Relaxed structures: Fm-3m Cu(100) on P42/nmc HfO2(001)

10 cells of Cu(100) on 5 of HfO2(001), with [021] along [120]; the film is strained by −0.1% and −0.1% in the plane and +0.3% along its normal. The learned potential PET-MAD placed the film on the substrate, for up to three pairs of terminations. DFT then relaxed up to 6 Å on each side of the interface, with the rest of the substrate held and the rest of the film rigid, and the same atoms of each slab alone.

The interface (Cu70Hf35O70), relaxed in r2SCAN+rVV10:
175
Lattice="3.5642 7.1284 0 -7.1284 3.5642 0 0 0 43.2" pbc="T T F"
O -5.373 3.572 6.635
O -1.809 3.572 6.635
O 1.755 3.572 6.635
O -1.809 7.136 6.635
O 1.755 7.136 6.635
Hf -1.805 1.789 7.579
Hf -5.369 5.354 7.579
Hf -1.805 5.354 7.579
Hf 1.76 5.354 7.579
Hf -1.805 8.918 7.579
O -0.022 1.791 8.513
O -3.586 5.355 8.513
O -0.022 5.355 8.513
O -3.586 8.92 8.513
O -0.022 8.92 8.513
O -5.367 3.571 9.244
O -1.803 3.571 9.244
O 1.761 3.571 9.244
O -1.803 7.135 9.244
O 1.761 7.135 9.244
Hf -3.588 3.565 10.217
Hf -0.024 3.565 10.217
Hf -3.588 7.129 10.217
Hf -0.024 7.129 10.217
Hf 3.541 7.129 10.217
O -0.004 1.783 11.216
O -3.569 5.347 11.216
O -0.004 5.347 11.216
O -3.569 8.911 11.216
O -0.004 8.911 11.216
O -5.345 3.564 11.814
O -1.78 3.564 11.814
O -5.345 7.129 11.814
O -1.78 7.129 11.814
O 1.784 7.129 11.814
Hf -1.782 1.782 12.827
Hf -5.346 5.346 12.827
Hf -1.782 5.346 12.827
Hf 1.782 5.346 12.827
Hf -1.782 8.911 12.827
O -3.564 1.782 13.866
O 0 1.782 13.866
O -3.564 5.346 13.866
O 0 5.346 13.866
O -3.564 8.911 13.866
O -5.346 3.564 14.365
O -1.782 3.564 14.365
O 1.782 3.564 14.365
O -1.782 7.128 14.365
O 1.782 7.128 14.365
Hf 0 0 15.403
Hf -3.564 3.564 15.403
Hf 0 3.564 15.403
Hf -3.564 7.128 15.403
Hf 0 7.128 15.403
O -3.564 1.782 16.442
O 0 1.782 16.442
O -3.564 5.346 16.442
O 0 5.346 16.442
O -3.564 8.911 16.442
O -5.346 3.564 16.941
O -1.782 3.564 16.941
O 1.782 3.564 16.941
O -1.782 7.128 16.941
O 1.782 7.128 16.941
Hf -1.782 1.782 17.98
Hf -5.346 5.346 17.98
Hf -1.782 5.346 17.98
Hf 1.782 5.346 17.98
Hf -1.782 8.911 17.98
O -3.569 1.792 19.003
O -0.002 1.801 18.997
O -3.561 5.346 19.004
O -0.001 5.327 18.978
O -3.56 8.926 18.991
O -5.363 3.585 19.596
O -1.797 3.574 19.604
O -5.337 7.136 19.556
O -1.787 7.134 19.578
O 1.766 7.143 19.555
Hf -0.024 0.029 20.587
Hf -3.571 3.605 20.59
Hf 0.028 3.608 20.557
Hf -3.556 7.144 20.585
Hf 0.002 7.183 20.581
O -0.07 5.391 21.519
O -3.71 8.926 21.531
O -0.124 1.825 21.568
O -3.737 5.37 21.58
O -0.11 8.952 21.582
O 1.597 3.588 22.22
O 1.694 7.187 22.211
O -5.501 3.562 22.307
O -1.972 3.641 22.335
O -1.934 7.146 22.274
Hf 1.651 5.386 23.109
Hf -1.906 1.828 23.196
Hf -5.503 5.375 23.174
Hf -1.965 5.402 23.303
Hf -1.885 8.916 23.256
O -0.103 5.436 24.054
O -3.793 5.67 24.136
O -0.072 8.652 24.125
O -3.726 8.887 24.059
O -0.134 1.825 24.172
Cu -0.301 0.57 25.941
Cu 0.05 3.091 25.947
Cu 0.4 5.597 25.978
Cu -4.56 6.24 25.988
Cu 0.747 8.117 25.984
Cu -4.215 8.759 25.982
Cu -2.427 3.503 26.084
Cu -4.949 3.723 26.084
Cu -2.071 5.949 26.175
Cu -1.743 8.405 26.162
Cu 1.486 4.144 27.723
Cu 1.829 6.646 27.721
Cu -1.367 1.985 27.768
Cu -0.973 4.479 27.814
Cu -6.012 5.239 27.768
Cu -0.624 6.994 27.846
Cu -3.188 7.365 27.847
Cu -2.837 9.876 27.809
Cu -3.849 2.365 27.854
Cu -3.53 4.861 27.857
Cu -0.307 0.59 29.618
Cu 0.059 3.071 29.62
Cu -2.427 3.431 29.633
Cu -4.95 3.794 29.634
Cu 0.43 5.564 29.623
Cu -2.078 5.925 29.63
Cu -4.595 6.293 29.637
Cu 0.783 8.062 29.637
Cu -1.734 8.431 29.631
Cu -4.24 8.792 29.623
Cu -1.371 2.009 31.451
Cu -3.866 2.366 31.451
Cu 1.48 4.148 31.451
Cu -1.015 4.504 31.451
Cu -3.51 4.861 31.451
Cu -6.005 5.217 31.451
Cu 1.837 6.643 31.451
Cu -0.658 6.999 31.451
Cu -3.153 7.356 31.451
Cu -2.797 9.851 31.451
Cu -0.301 0.584 33.209
Cu 0.055 3.079 33.209
Cu -2.44 3.436 33.209
Cu -4.935 3.792 33.209
Cu 0.411 5.574 33.209
Cu -2.083 5.93 33.209
Cu -4.578 6.287 33.209
Cu 0.768 8.069 33.209
Cu -1.727 8.425 33.209
Cu -4.222 8.782 33.209
Cu -1.372 2.007 34.99
Cu -3.867 2.364 34.99
Cu 1.479 4.146 34.99
Cu -1.016 4.502 34.99
Cu -3.511 4.859 34.99
Cu -6.006 5.215 34.99
Cu 1.836 6.641 34.99
Cu -0.659 6.997 34.99
Cu -3.154 7.354 34.99
Cu -2.798 9.849 34.99
Cu -0.302 0.581 36.711
Cu 0.055 3.076 36.711
Cu -2.44 3.433 36.711
Cu -4.935 3.789 36.711
Cu 0.411 5.571 36.711
Cu -2.084 5.928 36.711
Cu -4.579 6.284 36.711
Cu 0.767 8.066 36.711
Cu -1.727 8.422 36.711
Cu -4.222 8.779 36.711

The strained slab of Fm-3m Cu(100) alone (Cu70), relaxed in r2SCAN+rVV10:
70
Lattice="3.5642 7.1284 0 -7.1284 3.5642 0 0 0 24" pbc="T T F"
Cu -0.293 0.581 6.635
Cu 0.063 3.076 6.635
Cu -2.432 3.432 6.634
Cu -4.927 3.788 6.634
Cu 0.42 5.571 6.635
Cu -2.075 5.927 6.635
Cu -4.57 6.284 6.634
Cu 0.776 8.065 6.635
Cu -1.719 8.422 6.635
Cu -4.214 8.779 6.635
Cu -1.363 2.007 8.368
Cu -3.857 2.363 8.368
Cu 1.489 4.145 8.368
Cu -1.006 4.502 8.368
Cu -3.501 4.858 8.368
Cu -5.996 5.214 8.368
Cu 1.845 6.64 8.368
Cu -0.65 6.996 8.368
Cu -3.144 7.353 8.368
Cu -2.788 9.848 8.368
Cu -0.293 0.581 10.188
Cu 0.063 3.076 10.188
Cu -2.432 3.433 10.188
Cu -4.927 3.789 10.188
Cu 0.42 5.571 10.188
Cu -2.075 5.928 10.188
Cu -4.57 6.284 10.188
Cu 0.776 8.066 10.188
Cu -1.719 8.422 10.188
Cu -4.214 8.779 10.188
Cu -1.362 2.007 12.001
Cu -3.857 2.363 12.001
Cu 1.489 4.145 12.001
Cu -1.006 4.502 12.001
Cu -3.501 4.858 12.001
Cu -5.996 5.215 12.001
Cu 1.845 6.64 12.001
Cu -0.649 6.997 12.001
Cu -3.144 7.353 12.001
Cu -2.788 9.848 12.001
Cu -0.292 0.582 13.758
Cu 0.064 3.077 13.758
Cu -2.431 3.433 13.758
Cu -4.926 3.789 13.758
Cu 0.42 5.572 13.758
Cu -2.075 5.928 13.758
Cu -4.57 6.284 13.758
Cu 0.777 8.067 13.758
Cu -1.718 8.423 13.758
Cu -4.213 8.779 13.758
Cu -1.363 2.005 15.539
Cu -3.858 2.361 15.539
Cu 1.488 4.144 15.539
Cu -1.007 4.5 15.539
Cu -3.502 4.856 15.539
Cu -5.997 5.213 15.539
Cu 1.845 6.638 15.539
Cu -0.65 6.995 15.539
Cu -3.145 7.351 15.539
Cu -2.789 9.846 15.539
Cu -0.293 0.579 17.261
Cu 0.064 3.074 17.261
Cu -2.431 3.43 17.261
Cu -4.926 3.787 17.261
Cu 0.42 5.569 17.261
Cu -2.075 5.925 17.261
Cu -4.57 6.282 17.261
Cu 0.776 8.064 17.261
Cu -1.719 8.42 17.261
Cu -4.213 8.777 17.261
